Relaxed structures: P21/c TaON(111) on Immm Li2PdO2(001)

1 cell of TaON(111) on 4 of Li2PdO2(001), with [01-1] along [210]; the film is strained by +0.0% and −3.9% in the plane and +2.1% along its normal. The learned potential PET-MAD placed the film on the substrate, for up to three pairs of terminations. DFT then relaxed up to 6 Å on each side of the interface, with the rest of the substrate held and the rest of the film rigid, and the same atoms of each slab alone.

The interface (40 Li, 28 N, 68 O, 20 Pd and 28 Ta atoms), relaxed in r2SCAN+rVV10:
184
Lattice="5.9769 3.7321 0 -5.9769 3.7321 0 0 0 56" pbc="T T F"
Li -1.5 1.86 7.292
Li 1.488 1.86 7.292
Li -1.5 5.592 7.292
Li 1.488 5.592 7.292
O -4.485 3.725 7.423
O -1.496 3.725 7.423
O 1.492 3.725 7.423
O 4.481 3.725 7.423
Pd -2.989 3.728 8.776
Pd -0.001 3.728 8.776
Pd 2.988 3.728 8.776
Pd 0 7.46 8.776
O -4.484 3.729 10.177
O -1.495 3.729 10.177
O 1.493 3.729 10.177
O 4.482 3.729 10.177
Li -1.495 1.862 10.645
Li 1.493 1.862 10.645
Li -1.495 5.594 10.645
Li 1.493 5.594 10.645
Li -2.986 3.729 11.528
Li 0.002 3.729 11.528
Li 2.991 3.729 11.528
Li 0.002 7.461 11.528
O 0 1.863 11.982
O -2.988 5.595 11.982
O 0 5.595 11.982
O 2.989 5.595 11.982
Pd -1.494 1.866 13.364
Pd 1.494 1.866 13.364
Pd -1.494 5.598 13.364
Pd 1.494 5.598 13.364
O -2.988 1.866 14.75
O 0 1.866 14.75
O 2.988 1.866 14.75
O 0 5.598 14.75
Li 0 0 15.197
Li -2.988 3.732 15.197
Li 0 3.732 15.197
Li 2.989 3.732 15.197
Li -1.494 1.866 16.11
Li 1.494 1.866 16.11
Li -1.494 5.598 16.11
Li 1.494 5.598 16.11
O -4.483 3.732 16.556
O -1.494 3.732 16.556
O 1.494 3.732 16.556
O 4.483 3.732 16.556
Pd 0 0 17.943
Pd -2.988 3.732 17.943
Pd 0 3.732 17.943
Pd 2.989 3.732 17.943
O -4.483 3.732 19.33
O -1.494 3.732 19.33
O 1.494 3.732 19.33
O 4.483 3.732 19.33
Li -1.494 1.866 19.776
Li 1.494 1.866 19.776
Li -1.494 5.598 19.776
Li 1.494 5.598 19.776
Li 0 0 20.689
Li -2.988 3.732 20.689
Li 0 3.732 20.689
Li 2.988 3.732 20.689
O -2.988 1.866 21.136
O 0 1.866 21.136
O 2.988 1.866 21.136
O 0 5.598 21.136
Pd -1.494 1.866 22.523
Pd 1.494 1.866 22.523
Pd -1.494 5.598 22.523
Pd 1.494 5.598 22.523
O -2.99 1.87 23.906
O 0.003 1.861 23.906
O 2.989 1.877 23.907
O -0.002 5.605 23.908
Li -0.007 3.732 24.34
Li -5.971 3.733 24.386
Li -2.983 3.74 24.358
Li 2.988 3.742 24.361
Li -1.486 1.932 25.245
Li 1.49 5.548 25.246
Li 1.502 1.812 25.253
Li -1.499 5.659 25.256
O -4.509 3.638 25.746
O 1.525 3.648 25.693
O -1.524 3.815 25.664
O 4.515 3.853 25.767
Pd -0.013 3.753 27.047
Pd -2.962 3.632 27.108
Pd 2.987 3.776 27.119
Pd 0.034 0.103 27.17
O 1.413 3.459 28.385
O -1.498 3.876 28.435
Li 1.99 1.691 28.48
O -4.419 3.559 28.503
O 4.459 4.172 28.483
Li -1.353 5.815 28.48
Li 1.592 5.294 28.664
Li -0.787 2.204 28.79
O 0.029 5.529 29.738
N 3.252 2.516 29.987
O 2.754 5.594 30.207
N 0.122 1.129 30.339
Ta 4.069 4.286 30.635
Ta -4.881 3.077 30.755
Ta 1.531 2.376 31.06
Ta -1.452 4.932 31.058
N -3.398 4.375 31.416
O -0.103 3.541 31.458
N -0.741 6.634 31.826
O 2.572 3.707 32.099
O -1.682 1.644 32.453
N 1.547 6.223 32.715
O 0.997 1.796 33.006
N -1.643 4.639 33.14
Ta -3.588 4.169 33.517
Ta -0.645 2.882 33.567
Ta 2.716 4.744 33.805
Ta -0.255 6.061 33.757
N 0.769 4.312 34.183
O 4.127 3.441 34.341
N -2.482 2.736 34.594
O -5.171 3.561 34.873
O -3.473 5.259 35.244
N -0.187 2.368 35.521
O -0.82 5.383 35.784
N 2.551 4.505 35.929
Ta 0.587 4.092 36.303
Ta 3.56 2.772 36.375
Ta -2.024 2.203 36.531
Ta 0.951 0.883 36.604
N 4.968 4.201 36.977
O -3.618 3.323 37.123
N 1.724 2.606 37.385
O -0.965 3.447 37.663
O 0.729 5.163 38.043
N -1.961 6.004 38.32
O 3.383 5.286 38.583
N 0.777 0.676 38.728
Ta 4.789 3.995 39.102
Ta -4.191 2.675 39.174
Ta 2.179 2.107 39.33
Ta -0.823 4.518 39.403
N -2.783 4.105 39.776
O 0.585 3.227 39.922
N -0.05 6.242 40.184
O 3.238 3.35 40.462
O -1.045 1.335 40.842
N 2.242 5.907 41.119
O 1.609 1.458 41.382
N -0.997 4.312 41.527
Ta -2.961 3.899 41.901
Ta 0.012 2.579 41.973
Ta 0.405 5.742 42.129
Ta 3.38 4.422 42.202
N 1.42 4.008 42.575
O 4.788 3.13 42.722
N -1.824 2.413 42.983
O -4.513 3.254 43.261
O -2.819 4.943 43.633
N 0.468 2.055 43.92
O -0.153 5.091 44.152
N 3.21 4.194 44.322
Ta 1.258 3.788 44.692
Ta -1.768 6.18 44.723
Ta -1.367 1.893 44.958
Ta -4.414 4.31 45.013
N 5.602 3.887 45.384
O -3.005 2.997 45.55
N 2.386 2.269 45.773
O -0.314 3.188 46.008
O 1.47 4.785 46.42
N -1.299 5.62 46.636
O -1.835 1.332 47.083
N -4.602 4.099 47.162
Ta -3.55 2.454 47.544
Ta 5.392 3.49 47.491
Ta 2.844 1.813 47.738
Ta -0.124 4.125 47.785
N -2.158 3.814 48.303
O 1.123 2.804 48.357
N 0.66 5.791 48.527
O 3.877 3.102 48.723

The strained slab of P21/c TaON(111) alone (28 N, 28 O and 28 Ta atoms), relaxed in r2SCAN+rVV10:
84
Lattice="5.9769 3.7321 0 -5.9769 3.7321 0 0 0 32" pbc="T T F"
O 0.081 5.436 6.51
N 3.284 2.732 6.71
O -3.128 1.991 6.927
N 0.145 0.985 6.963
Ta 4.08 4.397 7.479
Ta 1.108 6.713 7.516
Ta 1.544 2.334 7.716
Ta -1.422 5.026 7.768
N -3.387 4.418 8.109
O -0.152 3.484 8.188
N -0.717 6.638 8.606
O 2.534 3.72 8.845
O -1.683 1.616 9.257
N 1.571 6.241 9.472
O 0.991 1.795 9.716
N -1.639 4.646 9.871
Ta -3.575 4.201 10.246
Ta -0.63 2.908 10.307
Ta -0.247 6.068 10.522
Ta 2.717 4.743 10.565
N 0.768 4.325 10.935
O 4.122 3.435 11.097
N -2.478 2.75 11.341
O -5.168 3.576 11.619
O -3.471 5.268 11.992
N -0.184 2.377 12.27
O -0.817 5.391 12.532
N 2.553 4.513 12.678
Ta 3.563 2.78 13.123
Ta 0.589 4.1 13.051
Ta -2.021 2.212 13.279
Ta 0.954 0.891 13.352
N 4.97 4.21 13.726
O -3.616 3.332 13.872
N 1.727 2.615 14.133
O -0.963 3.455 14.412
O 0.732 5.172 14.791
N -1.958 6.012 15.069
O 3.386 5.295 15.331
N 0.779 0.685 15.477
Ta -4.188 2.684 15.922
Ta 4.792 4.004 15.85
Ta 2.182 2.115 16.078
Ta -0.82 4.527 16.151
N -2.781 4.113 16.525
O 0.587 3.235 16.671
N -0.047 6.25 16.933
O 3.24 3.359 17.211
O -1.042 1.343 17.591
N 2.245 5.916 17.868
O 1.612 1.466 18.13
N -0.995 4.32 18.276
Ta -2.959 3.907 18.649
Ta 0.015 2.587 18.721
Ta 0.408 5.751 18.877
Ta 3.383 4.43 18.95
N 1.422 4.017 19.324
O 4.79 3.139 19.47
N -1.821 2.422 19.732
O -4.511 3.262 20.01
O -2.816 4.952 20.381
N 0.47 2.064 20.668
O -0.151 5.099 20.901
N 3.213 4.203 21.07
Ta 1.261 3.797 21.441
Ta -1.766 6.189 21.471
Ta -1.364 1.902 21.707
Ta -4.412 4.318 21.762
N 5.604 3.896 22.133
O -3.003 3.005 22.298
N 2.389 2.277 22.522
O -0.312 3.197 22.756
O 1.472 4.794 23.169
N -1.296 5.628 23.385
O -1.833 1.341 23.832
N -4.6 4.107 23.91
Ta 5.395 3.499 24.239
Ta -3.547 2.462 24.292
Ta 2.846 1.822 24.486
Ta -0.122 4.134 24.533
O 1.125 2.813 25.105
N -2.156 3.823 25.052
N 0.663 5.799 25.276
O 3.879 3.111 25.471
